Relaxed structures from a DFT study of interstitial C at the perfect screw dislocation in Si (Fd-3m)

They can include metastable forms and reference structures, such as a clean host or a free molecule. Learned potentials proposed many of the starting structures, and made any amorphous part.

The defect in the dipole's cell (CSi576, charge +2), relaxed in r2SCAN:
577
Lattice="20.3435 -18.8596 1.9249 19.8426 18.8596 -1.9245 0 0 15.3992" pbc="T T T"
Si 28.892 9.815 -0.981
Si 13.283 8.96 -0.684
Si 26.657 9.077 -0.747
Si 13.276 6.605 -0.617
Si 24.41 13.014 -0.59
Si 17.763 5.876 -0.455
Si 24.439 5.93 -0.529
Si 19.972 9.042 -0.495
Si 15.501 9.768 -0.549
Si 22.192 9.847 -0.541
Si 15.501 12.128 -0.52
Si 22.187 12.208 -0.493
Si 17.718 12.933 -0.451
Si 19.98 6.682 -0.445
Si 17.792 3.52 -0.307
Si 17.698 15.291 -0.322
Si 19.908 16.106 -0.305
Si 28.685 2.413 -0.054
Si 19.849 18.46 -0.058
Si 15.734 0.362 -0.018
Si 22.306 0.416 -0.033
Si 39.054 0.387 -0.006
Si 13.569 -0.451 0.052
Si 26.698 -0.392 0.104
Si 5.595 0.443 0.07
Si 34.452 3.467 0.312
Si 24.643 -3.514 0.422
Si 13.501 -2.811 0.361
Si 32.198 2.652 0.374
Si 5.484 2.787 0.353
Si 11.315 -3.7 0.638
Si 26.864 -2.726 0.584
Si 28.887 0.24 0.62
Si 7.716 3.51 0.609
Si 11.305 -6.019 0.706
Si 7.709 5.883 0.707
Si 30.015 6.615 0.785
Si 29.142 -9.037 0.931
Si 29.143 -6.674 0.856
Si 30.009 8.989 0.886
Si 9.053 -6.685 1.028
Si 9.925 9.012 0.98
Si 27.751 5.958 1.132
Si 9.923 6.649 1.058
Si 31.359 -5.912 1.201
Si 12.161 9.752 1.202
Si 25.542 9.854 1.223
Si 31.35 -3.539 1.303
Si 25.542 12.219 1.286
Si 6.762 -2.661 1.365
Si 12.202 2.677 1.354
Si 27.478 3.653 1.431
Si 14.408 5.841 1.352
Si 16.629 6.641 1.446
Si 23.319 6.708 1.407
Si 16.624 9 1.391
Si 23.316 9.069 1.367
Si 18.843 9.805 1.43
Si 14.378 12.908 1.394
Si 4.543 -3.481 1.487
Si 33.578 -2.806 1.529
Si 14.422 3.482 1.502
Si 21.101 5.905 1.487
Si 18.836 12.163 1.469
Si 21.053 12.97 1.453
Si 10.283 -0.549 1.601
Si 18.916 2.735 1.65
Si 21.128 3.546 1.633
Si 21.027 15.326 1.593
Si 25.37 2.75 1.654
Si 33.462 -0.462 1.802
Si 2.194 0.419 1.892
Si 12.402 0.353 1.887
Si 18.99 0.382 1.922
Si 25.49 0.397 1.921
Si 35.685 0.358 1.892
Si 16.782 -0.432 1.964
Si 23.325 -0.404 1.958
Si 6.676 -0.337 2.018
Si 19.15 -16.119 2.161
Si 21.362 -15.306 2.189
Si 21.271 -3.549 2.226
Si 16.828 -2.788 2.195
Si 35.605 2.707 2.2
Si 21.346 -12.949 2.326
Si 19.083 -6.704 2.343
Si 14.614 -3.592 2.291
Si 23.48 -2.744 2.285
Si 4.358 3.575 2.278
Si 14.646 -13.029 2.428
Si 16.873 -12.227 2.354
Si 23.564 -12.148 2.407
Si 16.869 -9.866 2.414
Si 23.564 -9.79 2.445
Si 19.091 -9.063 2.38
Si 14.625 -5.951 2.416
Si 21.301 -5.904 2.362
Si 25.79 -6.632 2.531
Si 10.151 -2.772 2.505
Si 31.094 3.457 2.479
Si 12.403 -9.108 2.6
Si 25.784 -8.987 2.589
Si 12.407 -6.754 2.617
Si 28.038 -3.506 2.623
Si 28.028 -5.872 2.728
Si 8.814 2.869 2.655
Si 31.131 5.824 2.656
Si 8.709 0.563 2.928
Si 28.89 9.812 2.868
Si 7.932 -5.866 3.019
Si 28.771 0.482 3.027
Si 11.058 5.846 3.05
Si 32.509 -6.759 3.119
Si 7.943 -3.497 3.143
Si 28.859 2.82 3.116
Si 26.657 6.701 3.126
Si 26.657 9.064 3.122
Si 11.061 3.48 3.191
Si 13.283 6.628 3.24
Si 13.278 8.989 3.174
Si 24.405 13.004 3.247
Si 30.248 -2.786 3.257
Si 24.425 5.933 3.336
Si 15.503 9.776 3.302
Si 22.188 9.84 3.306
Si 15.496 12.133 3.33
Si 34.709 -3.594 3.445
Si 17.754 5.867 3.393
Si 19.972 6.676 3.403
Si 19.968 9.035 3.353
Si 22.184 12.2 3.352
Si 17.714 12.94 3.401
Si 36.919 -2.785 3.54
Si 3.392 -2.714 3.466
Si 15.563 2.696 3.483
Si 17.777 3.509 3.541
Si 17.691 15.298 3.53
Si 19.902 16.11 3.548
Si 22.172 2.761 3.619
Si 24.349 3.582 3.557
Si 3.241 -0.373 3.808
Si 26.718 -0.382 3.822
Si 36.87 -0.429 3.766
Si 15.604 0.352 3.841
Si 39.076 0.385 3.816
Si 19.83 18.461 3.814
Si 13.378 -0.46 3.933
Si 20.092 -0.41 3.88
Si 32.491 0.345 3.853
Si 5.406 0.439 3.887
Si 22.278 0.408 3.868
Si 22.491 -16.09 4.088
Si 17.995 -15.348 4.102
Si 17.945 -3.574 4.135
Si 20.155 -2.763 4.123
Si 13.485 -2.806 4.209
Si 5.473 2.797 4.202
Si 34.495 3.482 4.201
Si 17.999 -12.99 4.259
Si 24.686 -12.93 4.334
Si 20.22 -12.185 4.258
Si 20.215 -9.826 4.307
Si 15.747 -6.733 4.329
Si 22.432 -6.666 4.311
Si 17.965 -5.932 4.262
Si 24.626 -3.506 4.272
Si 30.406 -0.593 4.25
Si 32.268 2.674 4.317
Si 13.523 -12.26 4.402
Si 15.747 -9.093 4.354
Si 22.438 -9.024 4.357
Si 24.653 -5.865 4.416
Si 26.845 -2.704 4.412
Si 26.909 -12.151 4.512
Si 13.526 -9.902 4.48
Si 26.91 -9.797 4.529
Si 11.261 -5.907 4.541
Si 11.253 -3.53 4.451
Si 7.657 3.685 4.495
Si 7.669 6.003 4.573
Si 29.149 -6.694 4.712
Si 30.012 6.643 4.653
Si 30.013 9.008 4.738
Si 29.139 -9.05 4.78
Si 9.93 9.02 4.833
Si 9.046 -6.679 4.88
Si 9.921 6.663 4.904
Si 31.403 -6.037 5.034
Si 27.794 5.884 5.013
Si 31.414 -3.72 5.117
Si 27.786 3.508 5.141
Si 12.16 9.767 5.079
Si 25.527 9.874 5.065
Si 25.528 12.229 5.135
Si 6.771 -2.693 5.184
Si 12.216 2.647 5.235
Si 14.409 5.827 5.201
Si 16.626 8.996 5.24
Si 23.307 9.074 5.22
Si 4.549 -3.498 5.324
Si 21.089 5.91 5.34
Si 16.63 6.635 5.299
Si 23.307 6.716 5.263
Si 18.846 9.804 5.279
Si 18.841 12.164 5.315
Si 14.383 12.907 5.254
Si 21.059 12.974 5.3
Si 33.596 -2.818 5.377
Si 8.69 0.533 5.449
Si 25.557 2.782 5.428
Si 14.437 3.464 5.362
Si 21.038 15.333 5.438
Si 18.879 2.735 5.514
Si 21.075 3.554 5.513
Si 33.669 -0.458 5.682
Si 6.57 -0.37 5.722
Si 25.652 0.437 5.738
Si 16.775 -0.437 5.771
Si 23.439 -0.38 5.804
Si 2.192 0.418 5.789
Si 18.962 0.381 5.755
Si 35.831 0.358 5.751
Si 12.302 0.323 5.882
Si 19.146 -16.122 5.992
Si 21.362 -15.314 6.026
Si 16.819 -2.789 6.037
Si 14.609 -3.596 6.136
Si 21.284 -3.534 6.081
Si 23.498 -2.724 6.143
Si 35.667 2.702 6.058
Si 4.355 3.576 6.129
Si 21.35 -12.957 6.172
Si 16.874 -12.217 6.206
Si 19.093 -9.055 6.232
Si 19.088 -6.696 6.196
Si 21.308 -5.892 6.214
Si 14.652 -13.021 6.293
Si 23.569 -12.156 6.256
Si 16.871 -9.858 6.266
Si 23.564 -9.799 6.294
Si 14.625 -5.953 6.257
Si 12.402 -9.096 6.424
Si 25.79 -9.019 6.433
Si 12.402 -6.737 6.419
Si 25.786 -6.658 6.375
Si 28.011 -3.517 6.444
Si 8.82 2.754 6.362
Si 31.12 3.473 6.373
Si 10.162 -2.882 6.496
Si 31.134 5.845 6.516
Si 28.012 -5.88 6.57
Si 30.388 -0.61 6.723
Si 28.889 9.818 6.717
Si 10.265 -0.577 6.778
Si 7.916 -5.864 6.872
Si 11.041 5.841 6.892
Si 26.648 6.738 6.933
Si 26.652 9.087 6.945
Si 32.506 -6.739 7.018
Si 7.913 -3.498 7.018
Si 30.263 -2.915 6.969
Si 28.922 2.741 7.049
Si 11.027 3.474 7.012
Si 13.285 8.956 7.017
Si 13.278 6.602 7.084
Si 24.407 13.022 7.102
Si 24.437 5.935 7.173
Si 19.971 9.043 7.208
Si 15.503 9.767 7.152
Si 22.191 9.849 7.161
Si 15.504 12.126 7.18
Si 22.186 12.21 7.206
Si 17.72 12.932 7.25
Si 34.711 -3.598 7.3
Si 3.41 -2.712 7.306
Si 24.443 3.579 7.344
Si 17.764 5.876 7.25
Si 19.981 6.683 7.262
Si 36.919 -2.786 7.401
Si 15.581 2.705 7.355
Si 22.234 2.771 7.433
Si 17.789 3.521 7.418
Si 17.701 15.289 7.378
Si 19.91 16.106 7.395
Si 32.421 0.313 7.566
Si 19.852 18.459 7.642
Si 3.369 -0.369 7.665
Si 20.077 -0.401 7.711
Si 36.877 -0.435 7.667
Si 15.737 0.362 7.689
Si 22.278 0.416 7.678
Si 39.063 0.386 7.691
Si 13.571 -0.451 7.755
Si 26.67 -0.373 7.757
Si 5.594 0.444 7.768
Si 22.486 -16.087 7.94
Si 18.034 -15.339 7.952
Si 17.941 -3.563 7.982
Si 20.152 -2.754 7.97
Si 28.795 0.529 8.004
Si 5.482 2.788 8.05
Si 34.537 3.474 8.04
Si 18.011 -12.983 8.105
Si 20.229 -12.179 8.103
Si 17.963 -5.922 8.112
Si 24.646 -3.504 8.12
Si 13.501 -2.81 8.062
Si 32.322 2.65 8.142
Si 24.689 -12.928 8.192
Si 20.222 -9.821 8.154
Si 15.749 -9.083 8.205
Si 22.443 -9.02 8.204
Si 15.743 -6.723 8.18
Si 22.439 -6.661 8.159
Si 13.523 -12.233 8.257
Si 13.52 -9.867 8.329
Si 24.66 -5.863 8.26
Si 11.315 -3.7 8.336
Si 26.867 -2.7 8.273
Si 7.714 3.51 8.307
Si 26.904 -12.13 8.409
Si 26.908 -9.78 8.405
Si 11.305 -6.019 8.405
Si 7.708 5.883 8.407
Si 30.023 6.678 8.506
Si 29.144 -9.04 8.632
Si 29.147 -6.678 8.558
Si 30.023 9.037 8.592
Si 9.052 -6.682 8.724
Si 9.925 9.011 8.681
Si 27.769 6.021 8.834
Si 9.923 6.648 8.758
Si 31.365 -5.918 8.902
Si 27.754 3.701 8.882
Si 12.162 9.748 8.902
Si 25.538 9.878 8.909
Si 31.36 -3.547 9.006
Si 25.539 12.236 8.978
Si 6.762 -2.66 9.062
Si 12.199 2.677 9.057
Si 14.408 5.841 9.054
Si 16.629 6.643 9.149
Si 23.329 6.711 9.113
Si 16.624 9.001 9.093
Si 23.319 9.073 9.068
Si 18.843 9.807 9.132
Si 14.381 12.905 9.095
Si 4.541 -3.476 9.182
Si 33.59 -2.813 9.228
Si 14.417 3.483 9.209
Si 21.112 5.908 9.193
Si 18.837 12.164 9.17
Si 21.053 12.971 9.154
Si 10.283 -0.547 9.298
Si 25.585 2.807 9.264
Si 21.027 15.327 9.294
Si 18.943 2.741 9.371
Si 21.165 3.55 9.366
Si 33.491 -0.47 9.509
Si 2.196 0.419 9.592
Si 12.401 0.354 9.588
Si 19 0.389 9.638
Si 25.514 0.447 9.592
Si 35.711 0.356 9.594
Si 16.791 -0.426 9.672
Si 23.35 -0.373 9.651
Si 6.674 -0.335 9.716
Si 19.168 -16.119 9.846
Si 21.374 -15.303 9.879
Si 21.285 -3.533 9.925
Si 16.834 -2.781 9.898
Si 35.694 2.707 9.903
Si 21.351 -12.946 10.022
Si 19.091 -6.694 10.042
Si 14.62 -3.583 9.991
Si 23.495 -2.718 9.981
Si 4.358 3.576 9.976
Si 14.664 -13.022 10.132
Si 16.885 -12.216 10.053
Si 23.567 -12.145 10.105
Si 16.878 -9.856 10.113
Si 23.567 -9.786 10.144
Si 19.099 -9.053 10.079
Si 14.632 -5.939 10.116
Si 21.31 -5.89 10.061
Si 25.794 -6.625 10.228
Si 10.152 -2.769 10.203
Si 31.191 3.492 10.166
Si 12.416 -9.084 10.301
Si 25.787 -8.981 10.288
Si 12.416 -6.735 10.317
Si 28.048 -3.493 10.31
Si 28.03 -5.861 10.422
Si 8.808 2.869 10.355
Si 31.167 5.861 10.351
Si 28.813 0.586 10.526
Si 8.707 0.563 10.626
Si 28.898 9.847 10.57
Si 7.933 -5.858 10.715
Si 28.938 2.905 10.686
Si 11.056 5.846 10.75
Si 32.513 -6.763 10.819
Si 7.943 -3.491 10.841
Si 26.659 6.777 10.8
Si 26.658 9.12 10.806
Si 30.254 -2.763 10.942
Si 11.054 3.481 10.891
Si 13.281 6.629 10.94
Si 13.277 8.99 10.875
Si 24.406 13.005 10.949
Si 24.461 5.947 11.033
Si 15.501 9.777 11.003
Si 22.19 9.842 11.006
Si 15.496 12.134 11.032
Si 34.715 -3.598 11.146
Si 17.758 5.87 11.094
Si 19.977 6.678 11.104
Si 19.97 9.037 11.053
Si 22.185 12.201 11.054
Si 17.714 12.94 11.103
Si 36.925 -2.788 11.242
Si 3.393 -2.714 11.166
Si 15.566 2.699 11.184
Si 17.782 3.512 11.244
Si 24.564 3.594 11.241
Si 17.691 15.298 11.234
Si 22.325 2.784 11.314
Si 19.901 16.109 11.251
Si 3.24 -0.374 11.51
Si 36.881 -0.433 11.471
Si 26.795 -0.323 11.457
Si 15.606 0.357 11.544
Si 32.51 0.353 11.54
Si 39.084 0.385 11.519
Si 19.83 18.461 11.519
Si 13.38 -0.454 11.634
Si 20.135 -0.388 11.588
Si 5.405 0.439 11.588
Si 22.335 0.43 11.58
Si 22.492 -16.09 11.787
Si 18.056 -15.341 11.799
Si 17.962 -3.558 11.835
Si 20.176 -2.744 11.824
Si 13.489 -2.798 11.909
Si 30.381 -0.532 11.852
Si 5.469 2.797 11.904
Si 34.585 3.505 11.868
Si 18.018 -12.982 11.955
Si 24.687 -12.929 12.033
Si 20.234 -12.175 11.956
Si 20.226 -9.815 12.005
Si 15.76 -6.716 12.028
Si 22.445 -6.65 12.008
Si 17.979 -5.916 11.961
Si 24.65 -3.478 11.964
Si 32.394 2.696 11.962
Si 13.552 -12.23 12.1
Si 15.764 -9.074 12.053
Si 22.447 -9.012 12.055
Si 24.666 -5.844 12.112
Si 26.868 -2.657 12.09
Si 26.909 -12.149 12.211
Si 13.546 -9.876 12.179
Si 26.91 -9.794 12.227
Si 11.268 -5.89 12.24
Si 11.256 -3.518 12.15
Si 7.653 3.685 12.195
Si 7.668 6.004 12.272
Si 30.051 6.702 12.342
Si 29.148 -6.687 12.408
Si 30.036 9.051 12.432
Si 29.139 -9.046 12.478
Si 9.928 9.023 12.532
Si 9.051 -6.653 12.581
Si 9.919 6.665 12.603
Si 31.401 -6.03 12.726
Si 28.039 3.676 12.744
Si 27.815 6.005 12.661
Si 31.416 -3.713 12.799
Si 12.157 9.772 12.777
Si 25.531 9.876 12.771
Si 25.529 12.231 12.84
Si 6.771 -2.692 12.885
Si 12.212 2.648 12.932
Si 14.408 5.828 12.9
Si 16.625 8.998 12.94
Si 23.313 9.073 12.918
Si 4.549 -3.497 13.025
Si 21.101 5.911 13.036
Si 16.629 6.637 12.997
Si 23.319 6.714 12.956
Si 18.846 9.805 12.979
Si 18.841 12.165 13.016
Si 14.379 12.911 12.954
Si 21.06 12.973 13.001
Si 33.598 -2.817 13.073
Si 8.689 0.533 13.148
Si 14.431 3.466 13.057
Si 21.038 15.332 13.139
Si 18.916 2.74 13.196
Si 25.794 2.84 13.176
Si 21.129 3.553 13.181
Si 33.667 -0.458 13.377
Si 6.569 -0.369 13.422
Si 35.828 0.362 13.446
Si 25.788 0.479 13.437
Si 16.787 -0.429 13.468
Si 23.534 -0.34 13.509
Si 2.193 0.416 13.493
Si 18.978 0.387 13.451
Si 12.298 0.324 13.582
Si 19.165 -16.122 13.704
Si 21.375 -15.313 13.734
Si 16.829 -2.78 13.735
Si 14.617 -3.584 13.834
Si 21.31 -3.511 13.779
Si 23.531 -2.695 13.84
Si 35.668 2.706 13.763
Si 4.354 3.575 13.834
Si 21.353 -12.955 13.873
Si 16.9 -12.201 13.902
Si 19.107 -9.041 13.931
Si 19.103 -6.681 13.895
Si 21.323 -5.874 13.913
C 29.35 3.095 13.883
Si 31.134 3.485 13.872
Si 14.685 -13.001 13.984
Si 23.572 -12.154 13.956
Si 16.887 -9.842 13.965
Si 23.566 -9.797 13.993
Si 14.637 -5.937 13.956
Si 12.422 -9.065 14.12
Si 25.792 -9.016 14.131
Si 12.414 -6.713 14.117
Si 25.788 -6.654 14.072
Si 28.012 -3.503 14.134
Si 8.819 2.754 14.061
Si 10.162 -2.88 14.197
Si 31.178 5.847 14.179
Si 28.011 -5.87 14.264
Si 30.379 -0.612 14.394
Si 10.263 -0.576 14.48
Si 7.917 -5.859 14.577
Si 30.268 -2.914 14.648
Si 11.04 5.842 14.591
Si 26.654 6.727 14.628
Si 32.501 -6.732 14.715
Si 7.913 -3.494 14.721
Si 11.026 3.475 14.711
Si 34.704 -3.594 15.002
Si 3.411 -2.716 15.009
Si 15.582 2.705 15.041
Si 24.472 3.571 15.021
Si 36.913 -2.783 15.102
Si 22.253 2.771 15.115
Si 32.4 0.313 15.243
Si 3.37 -0.372 15.368
Si 20.095 -0.398 15.403
Si 36.865 -0.431 15.368
Si 22.486 -16.088 15.651
Si 18.036 -15.339 15.66
Si 17.947 -3.558 15.68
Si 20.16 -2.751 15.667
Si 18.013 -12.983 15.808
Si 20.23 -12.179 15.805
Si 17.969 -5.917 15.811
Si 24.688 -12.928 15.894
Si 13.549 -12.211 15.941
Si 20.222 -9.822 15.855
Si 15.758 -9.073 15.904
Si 22.443 -9.022 15.904
Si 15.749 -6.716 15.879
Si 22.437 -6.664 15.859
Si 13.531 -9.852 16.023
Si 24.66 -5.871 15.96
Si 26.903 -12.13 16.109
Si 26.907 -9.78 16.104
